Relaxed structures from a DFT study of the Ga vacancy at the threading edge (a-type) dislocation in GaN (P63mc)

They can include metastable forms and reference structures, such as a clean host or a free molecule. Learned potentials proposed many of the starting structures, and made any amorphous part.

The defect in the dipole's cell (Ga339N340, charge -3), relaxed in r2SCAN:
679
Lattice="27.1054 0 -0.0001 1.511 27.6512 -0.0001 0 0 10.3674" pbc="T T T"
Ga 16.186 1.609 0.003
Ga 19.52 1.55 0.003
Ga 22.861 1.599 0.003
Ga 12.816 1.766 0.003
Ga 26.25 1.75 0.004
Ga 2.557 1.93 0.003
Ga 9.424 1.942 0.002
Ga 5.995 2.114 -0.001
Ga 17.881 4.291 0.004
Ga 21.162 4.278 0.005
Ga 14.591 4.384 0.002
Ga 24.466 4.352 0.003
Ga 0.712 4.506 0
Ga 4.123 4.732 0.005
Ga 7.866 4.752 0.005
Ga 19.522 7.014 0.007
Ga 22.72 7.036 0.006
Ga 16.333 7.076 0.005
Ga 25.912 7.146 0.003
Ga 13.165 7.212 0.001
Ga 1.947 7.352 0.001
Ga 10.041 7.404 0
Ga 17.973 9.809 0.01
Ga 21.074 9.774 0.011
Ga 14.908 9.948 0.007
Ga 24.167 9.852 0.01
Ga 27.197 10.047 0.007
Ga 11.893 10.136 0.003
Ga 19.518 12.546 0.011
Ga 22.581 12.567 0.011
Ga 16.494 12.697 0.007
Ga 25.592 12.768 0.007
Ga 13.497 12.903 0.002
Ga 1.449 13.062 0.001
Ga 21.039 15.259 0.009
Ga 18.051 15.425 0.008
Ga 24.022 15.468 0.007
Ga 15.074 15.67 0.003
Ga 26.986 15.772 0.003
Ga 9.043 16.044 0.003
Ga 5.974 16.087 0.004
Ga 19.647 18.095 0.004
Ga 22.417 18.112 0.005
Ga 16.731 18.419 0.008
Ga 25.331 18.479 0.008
Ga 13.694 18.609 0
Ga 1.279 18.688 0
Ga 7.508 18.843 0.021
Ga 18.846 21.11 0.003
Ga 23.213 21.133 0.002
Ga 12.313 21.437 0.006
Ga 2.678 21.479 0.004
Ga 5.913 21.544 0.022
Ga 9.094 21.527 0.023
Ga 21.031 23.694 0.005
Ga 17.519 23.892 0.005
Ga 24.551 23.911 0.004
Ga 14.127 24.067 -0.001
Ga 27.963 24.092 -0.001
Ga 4.22 24.226 0.009
Ga 10.783 24.209 0.01
Ga 19.343 26.488 0.001
Ga 22.72 26.49 0.001
Ga 15.933 26.655 0.003
Ga 26.146 26.659 0.003
Ga 2.45 26.835 0.002
Ga 12.545 26.831 0.002
N 11.881 10.139 1.948
N 27.208 10.052 1.95
N 3.032 10.37 1.927
N 8.943 10.416 1.926
N 5.987 10.65 1.903
N 19.527 12.559 1.947
N 22.572 12.58 1.946
N 16.507 12.703 1.949
N 25.578 12.772 1.946
N 13.515 12.911 1.947
N 1.429 13.063 1.94
N 10.543 13.12 1.935
N 4.427 13.28 1.927
N 7.526 13.312 1.925
N 21.037 15.29 1.929
N 18.051 15.426 1.94
N 24.019 15.469 1.939
N 15.093 15.681 1.947
N 26.965 15.778 1.943
N 12.102 15.872 1.938
N 2.873 15.983 1.934
N 5.943 16.041 1.933
N 9.086 16.001 1.933
N 19.575 18.105 1.917
N 22.486 18.122 1.917
N 16.701 18.438 1.945
N 25.358 18.495 1.943
N 13.7 18.615 1.941
N 1.272 18.689 1.939
N 7.517 18.666 1.859
N 10.644 18.749 1.927
N 4.366 18.795 1.926
N 18.597 21.154 1.933
N 23.456 21.174 1.932
N 15.513 21.299 1.948
N 26.558 21.34 1.947
N 12.363 21.441 1.948
N 2.63 21.478 1.947
N 5.724 21.645 1.859
N 9.288 21.627 1.859
N 7.506 24.286 1.945
N 19.521 1.534 1.968
N 16.195 1.591 1.969
N 22.853 1.579 1.969
N 26.24 1.736 1.968
N 12.826 1.756 1.968
N 2.554 1.918 1.97
N 9.426 1.933 1.97
N 5.994 2.096 1.976
N 17.883 4.281 1.966
N 21.163 4.267 1.966
N 24.467 4.34 1.967
N 14.591 4.375 1.967
N 0.725 4.498 1.969
N 11.246 4.539 1.969
N 4.165 4.71 1.977
N 7.82 4.73 1.977
N 19.524 7.01 1.962
N 22.731 7.032 1.962
N 16.325 7.075 1.962
N 25.952 7.145 1.962
N 13.124 7.212 1.962
N 2.09 7.358 1.958
N 9.894 7.412 1.958
N 5.211 7.796 1.956
N 6.781 7.808 1.957
N 17.979 9.815 1.955
N 21.077 9.779 1.955
N 24.168 9.857 1.954
N 14.909 9.953 1.954
N 21.03 23.641 1.982
N 17.519 23.887 1.969
N 24.55 23.902 1.968
N 14.147 24.067 1.958
N 27.943 24.087 1.957
N 4.17 24.27 1.957
N 10.833 24.255 1.959
N 19.352 26.464 1.972
N 22.711 26.464 1.972
N 15.946 26.642 1.967
N 26.133 26.642 1.967
N 2.425 26.835 1.963
N 12.569 26.835 1.964
N 5.828 26.983 1.964
N 9.182 26.983 1.964
Ga 19.917 19.933 2.501
Ga 22.141 19.948 2.5
Ga 17.849 0.671 2.594
Ga 21.192 0.67 2.594
Ga 14.47 0.825 2.595
Ga 24.585 0.822 2.596
Ga 0.884 1.003 2.597
Ga 11.087 1.006 2.596
Ga 4.309 1.165 2.593
Ga 7.679 1.167 2.593
Ga 16.216 3.437 2.597
Ga 19.52 3.379 2.598
Ga 22.83 3.421 2.597
Ga 12.882 3.59 2.597
Ga 26.183 3.566 2.598
Ga 2.483 3.749 2.602
Ga 9.498 3.768 2.601
Ga 5.995 3.963 2.602
Ga 17.908 6.122 2.6
Ga 21.134 6.107 2.6
Ga 14.686 6.217 2.598
Ga 24.373 6.177 2.599
Ga 0.529 6.331 2.597
Ga 11.448 6.378 2.596
Ga 3.82 6.531 2.597
Ga 8.174 6.554 2.598
Ga 19.519 8.849 2.604
Ga 16.401 8.918 2.603
Ga 22.65 8.869 2.604
Ga 25.758 8.981 2.603
Ga 13.323 9.057 2.601
Ga 1.701 9.186 2.602
Ga 10.29 9.25 2.599
Ga 4.612 9.557 2.593
Ga 7.378 9.576 2.591
Ga 17.978 11.65 2.603
Ga 21.057 11.609 2.603
Ga 24.133 11.691 2.603
Ga 14.944 11.801 2.599
Ga 27.154 11.898 2.598
Ga 11.946 11.998 2.593
Ga 3.007 12.198 2.593
Ga 8.971 12.252 2.587
Ga 5.989 12.418 2.587
Ga 19.512 14.378 2.6
Ga 22.576 14.399 2.6
Ga 16.498 14.54 2.598
Ga 25.585 14.608 2.597
Ga 13.523 14.77 2.592
Ga 1.44 14.903 2.592
Ga 10.532 14.969 2.585
Ga 4.445 15.1 2.587
Ga 7.507 15.15 2.571
Ga 21.037 17.089 2.584
Ga 18.056 17.248 2.594
Ga 24.017 17.289 2.594
Ga 15.127 17.533 2.594
Ga 26.942 17.62 2.593
Ga 12.104 17.727 2.581
Ga 2.875 17.822 2.582
Ga 5.991 17.941 2.558
Ga 9.021 17.898 2.558
Ga 16.986 20.263 2.59
Ga 25.078 20.313 2.59
Ga 13.862 20.452 2.582
Ga 28.218 20.518 2.582
Ga 4.352 20.643 2.558
Ga 10.644 20.602 2.558
Ga 19.156 22.913 2.593
Ga 22.907 22.931 2.593
Ga 15.754 23.117 2.582
Ga 26.324 23.155 2.582
Ga 2.582 23.301 2.57
Ga 5.88 23.33 2.564
Ga 9.125 23.314 2.564
Ga 12.411 23.267 2.57
Ga 21.031 25.543 2.589
Ga 17.596 25.717 2.591
Ga 24.474 25.729 2.591
Ga 14.199 25.891 2.589
Ga 27.89 25.908 2.589
Ga 4.164 26.066 2.589
Ga 7.505 26.093 2.583
Ga 10.839 26.054 2.589
N 0.446 6.323 4.548
N 11.535 6.365 4.547
N 3.561 6.49 4.527
N 8.438 6.511 4.527
N 19.517 8.842 4.548
N 16.404 8.905 4.546
N 22.643 8.862 4.547
N 13.343 9.04 4.543
N 25.74 8.968 4.544
N 1.661 9.165 4.537
N 10.333 9.222 4.536
N 4.539 9.536 4.506
N 7.454 9.553 4.505
N 17.97 11.63 4.542
N 21.057 11.593 4.543
N 24.139 11.672 4.541
N 14.941 11.78 4.541
N 27.156 11.878 4.539
N 11.946 11.973 4.538
N 3.001 12.187 4.526
N 8.979 12.232 4.522
N 5.989 12.368 4.51
N 19.501 14.347 4.532
N 22.587 14.369 4.531
N 16.497 14.524 4.537
N 25.588 14.594 4.535
N 13.523 14.742 4.537
N 1.44 14.884 4.532
N 10.531 14.948 4.528
N 4.446 15.074 4.523
N 7.501 15.099 4.512
N 21.039 17.013 4.501
N 18.087 17.243 4.523
N 23.989 17.285 4.523
N 15.155 17.514 4.539
N 26.915 17.607 4.536
N 12.13 17.703 4.529
N 2.848 17.801 4.526
N 9.058 17.838 4.514
N 5.941 17.876 4.513
N 21.815 19.867 4.55
N 17.142 20.249 4.548
N 24.926 20.302 4.546
N 13.921 20.447 4.544
N 28.161 20.517 4.542
N 4.277 20.633 4.525
N 10.719 20.588 4.526
N 2.547 23.334 4.54
N 12.445 23.296 4.541
N 5.855 23.417 4.533
N 9.15 23.403 4.533
N 7.505 26.145 4.549
N 17.847 0.698 4.562
N 21.194 0.699 4.562
N 14.474 0.853 4.56
N 24.581 0.854 4.56
N 0.881 1.037 4.561
N 11.09 1.036 4.561
N 4.311 1.213 4.564
N 7.676 1.212 4.564
N 19.519 3.397 4.559
N 22.827 3.443 4.559
N 16.219 3.455 4.559
N 12.892 3.606 4.559
N 26.173 3.588 4.559
N 2.467 3.769 4.566
N 9.514 3.783 4.566
N 5.995 4.032 4.578
N 17.913 6.127 4.554
N 21.127 6.114 4.554
N 14.712 6.217 4.551
N 24.347 6.182 4.552
N 20.246 19.856 4.551
N 19.21 22.938 4.566
N 22.856 22.958 4.565
N 15.788 23.13 4.554
N 26.291 23.171 4.553
N 21.031 25.579 4.567
N 17.606 25.741 4.56
N 24.464 25.757 4.56
N 14.211 25.922 4.556
N 27.878 25.943 4.555
N 4.163 26.107 4.556
N 10.839 26.092 4.556
N 7.501 20.662 4.689
Ga 4.886 7.715 5.09
Ga 7.111 7.733 5.091
Ga 7.507 18.865 5.119
Ga 5.931 21.536 5.125
Ga 9.077 21.521 5.126
Ga 16.186 1.609 5.187
Ga 19.52 1.55 5.187
Ga 22.861 1.599 5.187
Ga 12.817 1.767 5.187
Ga 26.249 1.751 5.188
Ga 2.557 1.93 5.186
Ga 9.424 1.942 5.186
Ga 5.995 2.115 5.183
Ga 17.881 4.291 5.188
Ga 21.162 4.279 5.188
Ga 14.591 4.385 5.186
Ga 24.465 4.352 5.187
Ga 0.712 4.506 5.184
Ga 11.261 4.544 5.182
Ga 4.123 4.732 5.189
Ga 7.866 4.752 5.189
Ga 19.522 7.014 5.191
Ga 22.72 7.036 5.19
Ga 16.333 7.077 5.189
Ga 25.912 7.146 5.187
Ga 13.165 7.211 5.185
Ga 1.947 7.352 5.185
Ga 10.042 7.404 5.184
Ga 17.973 9.809 5.194
Ga 21.074 9.774 5.195
Ga 14.909 9.948 5.19
Ga 24.167 9.852 5.194
Ga 27.197 10.047 5.191
Ga 11.894 10.135 5.187
Ga 3.015 10.378 5.183
Ga 8.967 10.424 5.179
Ga 5.991 10.582 5.168
Ga 19.518 12.546 5.195
Ga 22.581 12.567 5.195
Ga 16.494 12.697 5.191
Ga 25.591 12.768 5.191
Ga 13.498 12.903 5.186
Ga 1.448 13.063 5.185
Ga 10.525 13.133 5.181
Ga 4.455 13.274 5.18
Ga 7.514 13.303 5.174
Ga 21.039 15.259 5.193
Ga 18.051 15.425 5.192
Ga 24.022 15.468 5.191
Ga 15.075 15.669 5.187
Ga 26.985 15.772 5.187
Ga 12.074 15.873 5.179
Ga 2.902 15.983 5.179
Ga 9.044 16.034 5.162
Ga 5.973 16.076 5.161
Ga 19.647 18.095 5.188
Ga 22.417 18.112 5.189
Ga 16.731 18.418 5.192
Ga 25.33 18.479 5.191
Ga 13.694 18.609 5.182
Ga 1.279 18.687 5.181
Ga 4.394 18.807 5.157
Ga 10.609 18.758 5.158
Ga 18.847 21.111 5.188
Ga 23.212 21.133 5.186
Ga 15.57 21.284 5.182
Ga 26.504 21.331 5.181
Ga 12.324 21.442 5.164
Ga 2.669 21.483 5.164
Ga 21.031 23.695 5.189
Ga 17.52 23.892 5.187
Ga 24.551 23.911 5.187
Ga 14.13 24.07 5.178
Ga 27.96 24.094 5.178
Ga 4.21 24.233 5.165
Ga 10.794 24.216 5.165
Ga 7.505 24.263 5.159
Ga 19.343 26.488 5.184
Ga 22.72 26.49 5.185
Ga 15.934 26.656 5.186
Ga 26.145 26.66 5.186
Ga 2.447 26.838 5.185
Ga 12.547 26.834 5.185
Ga 5.838 26.983 5.179
Ga 9.172 26.981 5.18
N 19.524 7.01 7.146
N 22.732 7.032 7.146
N 16.324 7.075 7.146
N 25.953 7.144 7.146
N 13.123 7.213 7.145
N 2.09 7.359 7.142
N 9.894 7.413 7.142
N 5.211 7.796 7.14
N 6.781 7.808 7.14
N 17.978 9.816 7.139
N 21.077 9.779 7.139
N 24.169 9.858 7.137
N 14.908 9.954 7.138
N 11.879 10.143 7.132
N 27.209 10.053 7.133
N 3.033 10.374 7.112
N 8.943 10.418 7.109
N 5.987 10.651 7.086
N 19.527 12.559 7.13
N 22.573 12.58 7.13
N 16.505 12.704 7.133
N 25.58 12.774 7.13
N 13.512 12.914 7.131
N 1.433 13.065 7.123
N 10.536 13.132 7.12
N 4.434 13.29 7.112
N 7.526 13.314 7.108
N 21.037 15.291 7.113
N 18.049 15.427 7.124
N 24.021 15.47 7.123
N 15.088 15.684 7.131
N 26.97 15.781 7.127
N 12.093 15.878 7.121
N 2.882 15.988 7.118
N 9.063 16.022 7.103
N 5.966 16.06 7.103
N 19.574 18.106 7.102
N 22.487 18.123 7.101
N 16.697 18.439 7.129
N 25.361 18.496 7.127
N 13.691 18.62 7.125
N 1.28 18.694 7.122
N 4.377 18.799 7.101
N 7.511 18.794 7.107
N 10.631 18.755 7.102
N 18.592 21.154 7.117
N 23.461 21.174 7.116
N 15.499 21.3 7.133
N 26.572 21.341 7.131
N 12.33 21.45 7.119
N 2.664 21.486 7.118
N 5.87 21.567 7.12
N 9.143 21.553 7.121
N 14.142 24.064 7.141
N 27.949 24.083 7.14
N 4.186 24.233 7.128
N 10.819 24.22 7.128
N 7.507 24.276 7.12
N 2.434 26.82 7.148
N 12.561 26.821 7.148
N 5.828 26.973 7.147
N 9.182 26.973 7.147
N 19.521 1.533 7.152
N 16.194 1.59 7.153
N 22.854 1.577 7.153
N 26.244 1.731 7.152
N 12.822 1.751 7.152
N 2.556 1.914 7.154
N 9.425 1.929 7.154
N 5.994 2.091 7.16
N 17.882 4.28 7.15
N 21.163 4.266 7.15
N 24.469 4.338 7.151
N 14.589 4.374 7.151
N 0.727 4.496 7.153
N 11.245 4.537 7.153
N 4.165 4.709 7.161
N 7.82 4.728 7.161
N 21.031 23.64 7.166
N 17.517 23.886 7.153
N 24.553 23.901 7.152
N 19.352 26.463 7.156
N 22.712 26.463 7.156
N 15.944 26.64 7.151
N 26.135 26.639 7.15
Ga 19.915 19.934 7.685
Ga 22.142 19.95 7.684
Ga 7.504 20.651 7.703
Ga 17.849 0.671 7.778
Ga 21.192 0.669 7.778
Ga 14.469 0.823 7.78
Ga 24.587 0.82 7.78
Ga 0.889 0.995 7.781
Ga 11.083 0.998 7.781
Ga 4.308 1.16 7.777
Ga 7.68 1.162 7.777
Ga 16.216 3.436 7.781
Ga 19.52 3.379 7.781
Ga 22.831 3.42 7.781
Ga 12.88 3.587 7.781
Ga 26.185 3.563 7.782
Ga 2.484 3.746 7.785
Ga 9.498 3.765 7.785
Ga 5.995 3.96 7.786
Ga 17.907 6.122 7.784
Ga 21.135 6.107 7.784
Ga 14.684 6.217 7.782
Ga 24.374 6.176 7.783
Ga 0.53 6.331 7.781
Ga 11.448 6.378 7.78
Ga 3.82 6.53 7.781
Ga 8.174 6.554 7.782
Ga 19.519 8.849 7.787
Ga 16.4 8.918 7.786
Ga 22.65 8.869 7.787
Ga 25.759 8.981 7.787
Ga 13.321 9.059 7.784
Ga 1.702 9.187 7.786
Ga 10.289 9.251 7.783
Ga 4.613 9.557 7.777
Ga 7.378 9.576 7.775
Ga 21.058 11.61 7.787
Ga 17.977 11.651 7.787
Ga 24.134 11.692 7.786
Ga 14.941 11.803 7.783
Ga 27.156 11.899 7.781
Ga 11.943 12.003 7.777
Ga 3.011 12.203 7.777
Ga 8.971 12.251 7.773
Ga 5.99 12.417 7.773
Ga 19.511 14.379 7.784
Ga 22.577 14.4 7.784
Ga 16.495 14.542 7.782
Ga 25.587 14.61 7.78
Ga 13.517 14.773 7.776
Ga 1.445 14.905 7.776
Ga 10.523 14.98 7.769
Ga 4.454 15.109 7.771
Ga 7.507 15.137 7.767
Ga 21.037 17.09 7.768
Ga 18.054 17.25 7.778
Ga 24.018 17.291 7.777
Ga 15.123 17.537 7.778
Ga 26.946 17.624 7.778
Ga 12.102 17.729 7.767
Ga 2.876 17.823 7.768
Ga 5.962 17.901 7.755
Ga 9.045 17.866 7.755
Ga 16.979 20.264 7.775
Ga 25.085 20.314 7.774
Ga 1.127 20.521 7.767
Ga 13.848 20.457 7.767
Ga 4.317 20.632 7.755
Ga 10.682 20.591 7.756
Ga 19.155 22.912 7.778
Ga 22.909 22.931 7.777
Ga 15.754 23.118 7.768
Ga 26.325 23.154 7.768
Ga 2.574 23.304 7.766
Ga 12.42 23.271 7.766
Ga 5.866 23.371 7.759
Ga 9.142 23.358 7.759
Ga 21.031 25.542 7.773
Ga 17.595 25.716 7.776
Ga 24.475 25.728 7.776
Ga 14.2 25.889 7.775
Ga 27.89 25.905 7.775
Ga 10.834 26.039 7.774
Ga 4.17 26.05 7.773
Ga 7.505 26.092 7.77
N 17.847 0.698 9.746
N 21.194 0.699 9.746
N 14.473 0.852 9.743
N 24.582 0.853 9.743
N 0.882 1.035 9.744
N 11.089 1.033 9.744
N 4.31 1.212 9.747
N 7.677 1.212 9.747
N 19.519 3.397 9.743
N 22.827 3.443 9.742
N 16.219 3.455 9.742
N 12.891 3.605 9.742
N 26.174 3.587 9.742
N 2.467 3.768 9.749
N 9.515 3.783 9.749
N 17.913 6.127 9.737
N 21.128 6.114 9.737
N 14.711 6.217 9.735
N 24.347 6.182 9.736
N 0.446 6.324 9.731
N 11.535 6.365 9.731
N 3.561 6.491 9.71
N 8.438 6.511 9.71
N 19.516 8.842 9.732
N 16.404 8.905 9.73
N 22.643 8.862 9.731
N 13.342 9.04 9.726
N 25.741 8.968 9.727
N 1.662 9.165 9.721
N 10.333 9.223 9.72
N 4.54 9.537 9.689
N 7.454 9.554 9.689
N 17.97 11.63 9.726
N 21.057 11.593 9.726
N 24.139 11.672 9.724
N 14.94 11.78 9.725
N 27.156 11.878 9.722
N 11.944 11.974 9.72
N 3.003 12.189 9.708
N 8.978 12.234 9.705
N 5.99 12.37 9.694
N 19.501 14.347 9.715
N 22.588 14.369 9.715
N 16.496 14.524 9.72
N 25.588 14.594 9.719
N 13.522 14.742 9.72
N 1.441 14.884 9.715
N 10.524 14.953 9.708
N 4.453 15.08 9.704
N 7.5 15.107 9.702
N 21.038 17.013 9.685
N 18.086 17.243 9.707
N 23.989 17.286 9.706
N 15.155 17.515 9.722
N 26.915 17.608 9.719
N 12.131 17.701 9.712
N 2.847 17.8 9.709
N 9.065 17.843 9.683
N 5.936 17.882 9.684
N 20.246 19.856 9.733
N 21.815 19.866 9.732
N 17.14 20.249 9.731
N 24.927 20.302 9.729
N 13.914 20.449 9.725
N 28.168 20.519 9.723
N 4.276 20.622 9.692
N 10.72 20.575 9.694
N 7.501 20.658 9.665
N 19.21 22.938 9.749
N 22.856 22.958 9.748
N 15.787 23.129 9.738
N 26.292 23.171 9.737
N 2.553 23.33 9.728
N 12.439 23.292 9.73
N 5.864 23.422 9.702
N 9.14 23.407 9.703
N 17.605 25.741 9.744
N 24.464 25.757 9.743
N 14.21 25.92 9.739
N 27.879 25.941 9.739
N 4.165 26.098 9.736
N 7.505 26.148 9.732
N 10.837 26.084 9.736
N 5.995 4.031 9.761
N 21.031 25.579 9.751
Ga 4.886 7.716 10.274
Ga 7.112 7.733 10.275
Ga 11.261 4.544 10.366
Ga 3.015 10.379 10.366
Ga 8.967 10.425 10.364
Ga 5.991 10.583 10.353
Ga 10.524 13.136 10.364
Ga 4.456 13.278 10.364
Ga 7.514 13.307 10.363
Ga 12.073 15.872 10.364
Ga 2.904 15.982 10.364
Ga 4.39 18.805 10.356
Ga 10.612 18.755 10.357
Ga 15.566 21.284 10.366
Ga 26.507 21.33 10.365
Ga 7.505 24.268 10.358
Ga 5.836 26.983 10.365
Ga 9.173 26.981 10.365
